Relaxed structures: amorphous Hf67Zr33 oxynitride with 23% N

A learned potential made each cell by melting and quenching, and DFT then relaxed it at 0 K.

A cell of the glass, with its volume free (Hf23N14O47Zr11), relaxed in r2SCAN+rVV10:
95
Lattice="10.5287 0 0 0 10.5287 0 0 0 10.5287" pbc="T T T"
Hf 1.464 2.487 0.169
Zr 7.756 10.446 0.182
Zr 5.985 7.51 0.356
Hf 8.8 3.216 0.649
Hf 8.958 6.623 0.628
Hf 2.214 7.608 0.62
O 5.71 0.624 0.818
O 2.07 4.366 0.756
O 2.845 1.31 1.14
O 4.514 4.299 1.357
O 10.527 2.407 1.499
O 6.919 3.377 1.493
O 6.984 6.188 1.561
O 3.986 6.78 1.582
N 8.289 1.083 1.776
O 9.45 4.847 1.796
O 3.258 9.27 1.823
O 0.809 10.181 2.132
O 6.22 8.737 2.185
N 1.382 6.811 2.348
Zr 2.778 5.164 2.493
N 9.278 7.472 2.518
Hf 6.444 1.665 2.6
Hf 5.991 4.807 2.664
Hf 10 1.01 2.916
Hf 2.768 0.499 3.074
Hf 4.419 8.14 3.111
O 4.411 1.778 3.38
Hf 10.242 5.754 3.371
Zr 0.479 8.611 3.376
Hf 7.794 8.336 3.563
O 1.432 1.884 3.743
O 4.223 4.754 3.909
O 5.887 6.923 3.949
N 6.544 3.339 4.028
N 9.334 9.706 3.996
O 1.465 4.74 4.06
O 6.836 0.296 4.153
O 4.304 9.811 4.193
O 1.719 9.826 4.423
O 3.134 7.385 4.548
N 9.39 2.035 4.634
O 9.561 4.599 4.947
O 0.306 7.031 5.014
Zr 4.575 2.942 5.085
O 8.082 6.984 5.06
Hf 0.636 3.09 5.167
Hf 8.781 0.282 5.666
Zr 7.835 3.337 5.689
Hf 5.605 10.501 5.707
O 3.659 0.937 5.892
Zr 2.31 6.039 5.895
Zr 2.922 9.252 5.912
O 2.762 3.424 6.048
Zr 5.956 6.778 5.973
O 7.337 9.465 6.264
N 5.956 1.963 6.392
O 6.283 4.814 6.371
Hf 9.431 6.281 6.452
N 4.842 8.627 6.705
O 4.088 6.013 6.86
O 0.589 2.246 6.967
O 8.326 1.882 7.114
O 0.751 5.258 7.074
N 2.111 7.763 7.223
O 8.621 4.62 7.286
N 9.784 10.154 7.254
O 1.962 10.354 7.276
O 7.401 7.006 7.505
Hf 2.59 1.775 7.557
O 9.865 7.612 7.93
Hf 8.184 8.891 8.124
Hf 3.94 7.538 8.283
Hf 0.771 9.127 8.31
Hf 6.156 1.708 8.431
Hf 9.811 1.52 8.49
Zr 6.979 5.117 8.489
N 4.204 1.161 8.813
O 6.832 10.33 8.778
O 2.567 3.571 8.955
O 5.691 3.605 9.07
Zr 0.9 5.051 9.113
O 1.254 1.147 9.212
N 5.368 6.195 9.367
N 10.361 3.403 9.613
O 2.764 6.247 9.627
O 8.011 1.916 9.707
O 9.498 10.186 9.659
O 4.542 8.685 9.944
O 2.015 9.158 9.918
Hf 4.108 4.6 9.96
O 8.251 5.036 10.026
N 7.804 8.185 10.248
O 0.314 6.715 10.303
Hf 3.94 0.056 10.471

A cell of the glass, with its volume free (Hf23N14O49Zr12), relaxed in r2SCAN+rVV10:
98
Lattice="10.5498 0 0 0 10.5498 0 0 0 10.5498" pbc="T T T"
N 3.497 0.394 0.155
O 4.231 3.456 0.159
Hf 2.602 7.023 0.201
O 0.698 8.269 0.239
Hf 10.311 4.041 0.284
O 7.102 1.062 0.444
Zr 6.016 8.118 0.711
Hf 5.628 5.037 0.793
O 1.123 2.387 0.992
O 8.597 4.985 0.959
Zr 2.601 3.948 1.261
N 1.109 5.569 1.264
Hf 7.789 2.781 1.374
O 3.761 5.734 1.679
O 8.288 7.857 1.68
Zr 7.954 10.136 1.703
O 9.956 0.111 1.916
O 2.826 8.369 1.855
O 4.949 1.503 1.95
Hf 0.897 9.285 2.053
O 5.877 9.52 2.116
O 9.563 3.039 2.213
Zr 3.875 10.328 2.213
O 6.278 3.823 2.323
O 5.984 6.616 2.287
O 7.441 1.297 2.858
N 3.013 3.08 3.005
N 1.91 0.207 3.076
Hf 0.503 1.89 3.089
Hf 0.623 6.001 3.188
O 9.245 5.793 3.458
O 0.29 8.093 3.522
Zr 5.032 2.685 3.616
Hf 4.265 6.525 3.677
Zr 7.722 7.144 3.662
O 0.576 4.054 3.823
O 8.163 9.402 3.781
O 4.391 10.427 4.259
O 2.258 5.959 4.41
N 4.648 4.731 4.459
Hf 7.694 0.695 4.744
O 5.879 7.444 4.69
N 9.398 1.812 4.762
Hf 9.269 3.969 4.826
Zr 2.541 3.843 4.877
O 1.361 2.134 4.978
O 7.561 5.017 4.959
O 3.383 7.965 5.063
Zr 2.609 0.58 5.234
O 6.446 2.476 5.263
Hf 10.097 8.921 5.318
O 8.613 7.482 5.518
N 3.85 2.34 5.625
Zr 5.064 8.948 5.867
O 0.761 10.394 5.958
Hf 5.977 4.526 6.07
O 10.345 5.221 6.102
O 6.316 0.016 6.156
O 8.716 10.073 6.286
Zr 2.413 6.913 6.643
N 0.489 7.773 6.757
Hf 9.844 1.241 6.909
O 9.149 3.312 6.929
O 3.789 10.448 6.856
Hf 5.226 1.576 6.958
O 2.268 4.721 6.972
O 4.517 5.623 7.106
Hf 9.048 6.414 7.166
O 7.174 5.616 7.53
O 3.98 8.049 7.478
O 6.47 8.416 7.565
Hf 0.506 4.068 7.834
O 7.83 1.466 7.88
N 0.802 2.064 7.92
N 5.747 3.371 7.86
Hf 7.616 9.997 8.302
Hf 5.498 6.839 8.431
Hf 3.692 4.107 8.488
O 3.651 2.009 8.618
Hf 7.813 3.435 8.597
O 9.662 10.301 8.585
O 9.053 7.738 8.719
Zr 0.418 8.714 8.714
O 5.625 0.311 8.813
O 1.977 7.129 8.815
O 1.806 10.178 8.846
Zr 3.802 9.776 8.919
N 9.606 5.105 9.013
Hf 1.86 1.662 9.591
N 1.76 3.886 9.585
O 4.179 5.656 9.692
O 9.014 2.667 10.128
N 6.706 6.425 10.149
N 4.394 8.149 10.088
O 6.633 3.527 10.327
O 7.465 9.221 10.28
Hf 5.176 1.635 10.438
Hf 8.665 6.684 10.497

A cell of the glass, with its volume free (Hf25N16O50Zr12), relaxed in r2SCAN+rVV10:
103
Lattice="10.9442 0 0 0 10.9442 0 0 0 10.9442" pbc="T T T"
N 3.458 2.811 0.088
O 6.388 2.553 0.216
Zr 8.268 6.003 0.17
N 2.778 5.455 0.558
N 10.504 5.951 0.635
Hf 4.468 6.699 0.732
O 0.712 2.053 0.803
Zr 5.414 9.807 0.775
Zr 2.658 1.085 0.976
O 9.885 9.483 1.051
N 8.399 4.104 1.165
O 1.855 8.209 1.175
O 5.208 4.936 1.641
Zr 9.811 2.252 1.815
Hf 1.218 6.25 1.756
Hf 3.339 3.979 1.958
Hf 6.578 3.532 2.053
O 8.233 6.936 2.141
O 5.452 7.911 2.162
O 8.769 0.617 2.322
N 3.655 10.469 2.342
O 6.626 10.217 2.41
O 3.336 6.748 2.686
N 2.692 2.136 2.811
O 1.659 4.553 2.813
O 5.652 1.888 2.931
Zr 10.285 10.173 2.932
Zr 9.257 5.32 2.986
Hf 7.225 8.42 3.042
Hf 2.738 8.777 3.036
O 10.423 3.676 3.083
O 0.095 1.1 3.273
O 7.996 2.784 3.414
O 10.886 6.519 3.512
O 0.947 9.254 3.65
Zr 7.334 0.835 3.74
O 6.8 4.974 3.734
Zr 3.95 0.919 3.872
O 4.058 4.395 3.982
Zr 1.083 2.877 4.072
Zr 4.886 6.359 4.08
O 8.653 9.592 4.137
O 3.781 8.059 4.689
O 5.682 0.246 4.941
N 6.442 8.02 4.852
O 9.24 5.065 5.014
Hf 7.557 3.762 5.246
O 3.274 10.52 5.387
O 1.233 4.551 5.456
O 2.767 2.139 5.551
Hf 0.05 6.199 5.554
N 8.059 1.592 5.774
Zr 4.928 9.324 5.829
O 10.877 2.483 5.9
Hf 3.778 3.905 5.898
O 4.445 5.86 6.046
N 5.68 3.172 6.127
Hf 7.978 8.835 6.161
O 1.417 7.49 6.417
O 9.609 7.566 6.357
O 0.624 0.026 6.488
O 7.276 5.183 6.688
Hf 9.791 1.116 6.897
Hf 6.255 1.249 6.879
O 9.364 10.036 6.893
O 6.592 10.091 6.946
Hf 2.524 0.534 7.091
Zr 0.303 9.086 7.326
Hf 0.657 3.724 7.44
O 2.557 4.727 7.483
Hf 3.15 6.792 7.498
N 10.535 5.471 7.634
O 4.511 8.332 7.551
Hf 8.612 6.153 7.821
O 7.315 7.739 7.759
O 4.432 0.792 7.884
Hf 6.007 4.439 8.098
O 2.214 9.711 8.112
O 1.559 1.902 8.289
O 9.897 2.553 8.401
N 6.752 2.273 8.594
O 4.298 3.381 8.551
N 4.778 5.968 8.962
O 10.027 10.919 9.095
Hf 5.791 7.865 9.165
N 7.749 4.876 9.297
N 2.153 6.826 9.266
N 0.121 8.476 9.298
O 0.967 4.196 9.511
Hf 0.214 6.252 9.585
O 9.04 7.197 9.617
Hf 2.969 4.552 9.655
Hf 4.949 1.908 9.767
Hf 0.242 1.459 9.861
Hf 8.064 2.953 9.974
Hf 2.102 8.863 10.078
Hf 9.297 9.337 10.142
O 7.067 9.388 10.348
N 4.261 8.492 10.553
O 1.555 10.87 10.551
O 4.412 0.306 10.817
O 9.356 1.716 10.84
O 6.415 6.815 10.872

A cell of the glass, with its volume free (Hf23N14O49Zr12), relaxed in r2SCAN+rVV10:
98
Lattice="10.8034 0 0 0 10.8034 0 0 0 10.8034" pbc="T T T"
O 6.782 1.047 0.141
Hf 3.156 8.385 0.478
O 3.97 1.937 0.613
O 8.591 6.158 0.668
Hf 4.966 0.194 0.808
O 6.231 5.064 0.803
O 6.618 9.343 0.8
N 9.916 1.738 1.102
O 8.144 3.642 1.07
O 4.835 7.442 1.192
O 10.395 8.355 1.205
Zr 4.801 3.79 1.264
Hf 10.274 3.698 1.573
N 3.106 10.113 1.613
Hf 7.829 1.732 1.716
Hf 1.5 0.92 1.811
N 1.338 3.057 1.944
O 2.21 7.25 1.863
O 8.418 10.56 2.061
Zr 7.501 5.538 2.371
O 6.109 2.814 2.461
O 3.625 4.757 2.494
Hf 6.834 9.267 2.803
Hf 0.775 8.392 2.852
N 5.585 0.2 2.962
N 0.42 10.483 3.026
O 9.228 4.718 3.063
O 7.817 7.459 3.131
O 2.808 1.336 3.327
Zr 3.833 6.903 3.282
Zr 2.451 3.38 3.615
Hf 3.703 10.159 3.646
O 8.088 1.739 3.732
O 5.989 5.548 3.694
O 5.09 8.482 3.674
Zr 9.503 0.24 4.008
O 10.474 7.093 3.97
N 2.496 8.457 4.15
Hf 6.166 1.723 4.334
O 1.308 5.042 4.281
O 7.959 9.736 4.435
O 4.542 2.943 4.632
O 10.256 2.984 4.799
Hf 10.183 5.033 4.817
Hf 8.895 7.937 4.878
O 3.777 5.756 5.042
O 10.384 9.398 5.326
Hf 5.55 4.687 5.454
O 3.26 10.745 5.561
O 6.983 3.236 5.744
N 2.04 2.926 5.754
O 8.605 6.142 5.775
Hf 1.684 9.172 5.957
O 9.177 0.923 6.163
Hf 2.282 5.061 6.227
O 5.757 0.982 6.303
Zr 3.633 1.848 6.348
O 1.656 7.116 6.43
Zr 0.146 2.327 6.561
O 0.126 4.655 6.712
O 8.386 8.545 6.794
O 0.833 0.345 6.926
O 4.22 3.965 7.033
O 5.931 5.916 6.976
Zr 7.526 2.056 7.411
Hf 9.573 10.092 7.366
Zr 7.561 6.955 7.717
N 2.951 9.193 7.664
O 0.382 8.844 7.812
Zr 4.771 10.026 7.958
O 9.429 2.625 8.124
O 5.941 8.371 8.085
O 7.614 0.191 8.347
N 3.538 1.089 8.331
N 2.373 5.357 8.268
Hf 1.985 7.429 8.453
Hf 4.516 5.366 8.584
N 1.133 2.858 8.692
Hf 0.274 4.783 8.702
O 8.958 5.741 8.74
O 6.936 3.323 8.847
Zr 1.591 10.457 8.807
N 10.079 10.767 9.345
O 6.41 6.098 9.412
O 3.857 7.122 9.519
Hf 2.93 2.46 9.621
O 0.511 6.567 9.647
N 8.101 8.399 9.617
Hf 10.48 1.91 9.881
O 4.22 4.038 10.03
O 1.67 8.857 10.045
N 4.617 9.709 10.023
Hf 7.777 4.656 10.104
Hf 5.912 8 10.204
Zr 8.195 10.344 10.251
O 10.138 4.054 10.392
O 1.581 1.043 10.48
Hf 9.706 7.421 10.488

A cell of the glass, with its volume free (Hf23N14O47Zr11), relaxed in r2SCAN+rVV10:
95
Lattice="10.6224 0 0 0 10.6224 0 0 0 10.6224" pbc="T T T"
Hf 1.094 9.223 0.047
Hf 3.582 6.79 0.222
Hf 4.862 3.665 0.283
O 3.067 4.802 0.301
Hf 1.475 3.587 0.351
O 2.737 10.011 0.722
Hf 6.851 6.086 0.813
O 5.362 7.809 0.868
O 10.55 0.08 1.13
O 5.41 0.272 1.091
O 9.93 3.313 1.145
O 8.092 1.498 1.231
N 6.764 3.997 1.235
O 0.051 7.892 1.321
O 0.888 5.284 1.519
O 8.86 6.14 1.458
O 7.876 9.468 1.454
Zr 3.437 1.006 1.611
N 1.692 2.24 1.929
O 3.13 7.537 2.039
N 4.231 3.019 2.185
O 5.19 5.693 2.251
Zr 10.256 1.595 2.473
Hf 6.829 0.34 2.59
Zr 8.911 8.01 2.601
O 7.105 7.163 2.702
Hf 1.379 6.845 2.852
Hf 5.152 7.739 2.903
Zr 9.521 4.779 3.013
Zr 5.981 3.947 3.208
O 3.542 0.169 3.437
Hf 2.596 3.464 3.432
O 8.568 0.891 3.598
O 5.994 1.806 3.793
O 0.284 3.471 3.825
N 10.141 6.585 3.808
O 2.411 5.471 3.915
N 6.037 9.487 3.92
N 7.883 4.358 4.136
O 1.371 8.488 4.057
O 0.526 0.875 4.207
O 9.183 9.071 4.274
O 4.503 7.174 4.662
Zr 1.984 10.269 4.676
O 2.726 2.119 4.9
O 4.596 4.2 4.949
Zr 4.695 1.054 5.213
Hf 8.36 10.616 5.409
Hf 10.388 7.963 5.592
Hf 5.394 8.766 5.81
Zr 0.701 2.6 5.873
Hf 3.147 5.898 5.866
N 3.667 9.966 6.139
O 9.63 1.301 6.231
Hf 8.169 4.42 6.164
O 6.451 0.038 6.283
O 1.755 4.419 6.351
O 1.043 9.598 6.421
O 9.386 6.394 6.497
N 7.117 2.765 6.718
N 1.547 7.039 6.668
Hf 5.285 3.761 6.786
O 9.967 3.872 6.818
N 9.197 9.352 6.818
O 4.175 7.467 6.943
N 4.506 1.944 7.129
O 6.663 5.357 7.136
O 6.679 8.003 7.174
N 1.354 1.685 7.55
Hf 0.355 5.5 7.51
Hf 2.604 8.656 7.513
O 4.09 5.152 7.64
Zr 10.439 0.322 7.845
Zr 6.628 1.233 8.14
Hf 5.552 6.604 8.258
Hf 8.393 8.289 8.34
Hf 3.138 1.198 8.453
O 4.801 0.1 8.942
O 9.985 7.026 8.858
O 1.9 10.043 8.862
N 8.882 1.579 9.141
N 7.324 9.958 9.21
O 4.209 8.04 9.275
O 0.621 4.663 9.417
O 10.022 9.516 9.445
O 6.161 2.693 9.583
O 7.041 7.299 9.654
O 8.524 5 9.96
O 5.259 5.551 10.074
O 1.776 7.36 10.098
O 3.171 2.307 10.176
Zr 5.641 9.414 10.197
Hf 8.159 3.115 10.465
Hf 8.749 0.064 10.55
Hf 10.241 6.081 10.554

A cell of the glass, with its volume free (Hf23N14O47Zr11), relaxed in r2SCAN+rVV10:
95
Lattice="10.7462 0 0 0 10.7462 0 0 0 10.7462" pbc="T T T"
O 6.629 10.031 0.114
Zr 5.88 3.728 0.219
N 7.094 2.014 0.33
N 2.189 7.381 0.493
O 4.733 8.31 0.631
Hf 5.356 0.746 0.758
O 0.935 9.667 0.833
O 7.338 7.1 0.898
Zr 8.622 5.563 1.103
O 9.666 3.507 1.198
O 1.247 1.692 1.345
O 1.62 4.333 1.306
N 4.56 5.548 1.258
Hf 2.965 9.241 1.412
O 9.071 0.436 1.73
O 4.742 2.663 1.89
N 7.079 4.253 1.973
Zr 8.128 2.565 2.168
Zr 2.398 6.048 2.195
Hf 5.907 7.548 2.157
Hf 0.276 0.145 2.315
O 4.376 10.626 2.329
O 6.63 0.942 2.585
O 9.669 6.249 2.658
O 3.719 7.788 2.831
Zr 1.917 3.006 2.959
Hf 5.175 4.447 3.04
O 1.925 9.843 3.221
N 6.989 8.723 3.483
Hf 7.891 10.529 3.607
N 3.248 4.768 3.69
N 0.654 1.484 3.833
O 6.145 6.16 3.757
Zr 5.007 1.11 3.902
O 1.408 6.843 3.938
O 9.849 9.862 3.923
O 8.693 1.815 4.152
O 3.218 2.033 4.207
N 0.782 4.119 4.397
O 5.91 3.167 4.514
Hf 10.285 5.865 4.455
Hf 3 8.434 4.582
O 8.907 4.369 4.779
Hf 2.051 0.539 5.025
N 3.917 10.371 5
Hf 10.29 2.641 5.128
Zr 6.965 7.539 5.171
N 6.686 0.333 5.322
O 9.105 7.379 5.425
O 4.923 8.155 5.418
Zr 2.327 5.092 5.551
Hf 10.182 9.085 5.679
Hf 7.171 4.164 5.771
N 1.417 9.25 5.855
O 2.955 7.028 6.138
O 1.168 1.708 6.41
N 6.099 5.703 6.548
O 0.456 5.827 6.491
Zr 5.272 10.082 6.531
O 3.369 3.998 6.836
Zr 7.868 1.066 6.921
O 9.654 10.497 6.917
O 9.501 2.311 7.018
N 6.604 8.491 7.109
O 6.602 2.844 7.221
Hf 4.822 7.153 7.256
O 4.261 1.141 7.384
O 8.553 4.836 7.398
Zr 2.043 8.349 7.687
Hf 4.709 3.069 7.922
O 3.85 9.315 7.974
Hf 0.187 1.136 8.078
Hf 10.163 5.768 8.248
N 7.381 0.058 8.512
Hf 7.079 5.592 8.549
O 3.19 6.793 8.543
O 0.351 7.697 8.538
O 1.41 10.231 8.513
O 8.436 7.062 8.688
Hf 3.144 0.533 8.98
O 0.261 4.257 9.123
O 1.751 1.97 9.207
O 5.174 4.653 9.172
O 5.789 7.201 9.171
Hf 7.307 8.726 9.16
O 9.96 1.572 9.813
O 4.621 2.091 9.813
O 9.174 9.267 10.125
O 7.617 4.632 10.165
Hf 8.316 0.49 10.428
Hf 4.061 6.734 10.388
Hf 0.115 8.117 10.486
O 10.092 6.32 10.581
Hf 0.514 3.085 10.706
O 3.621 10.539 10.7
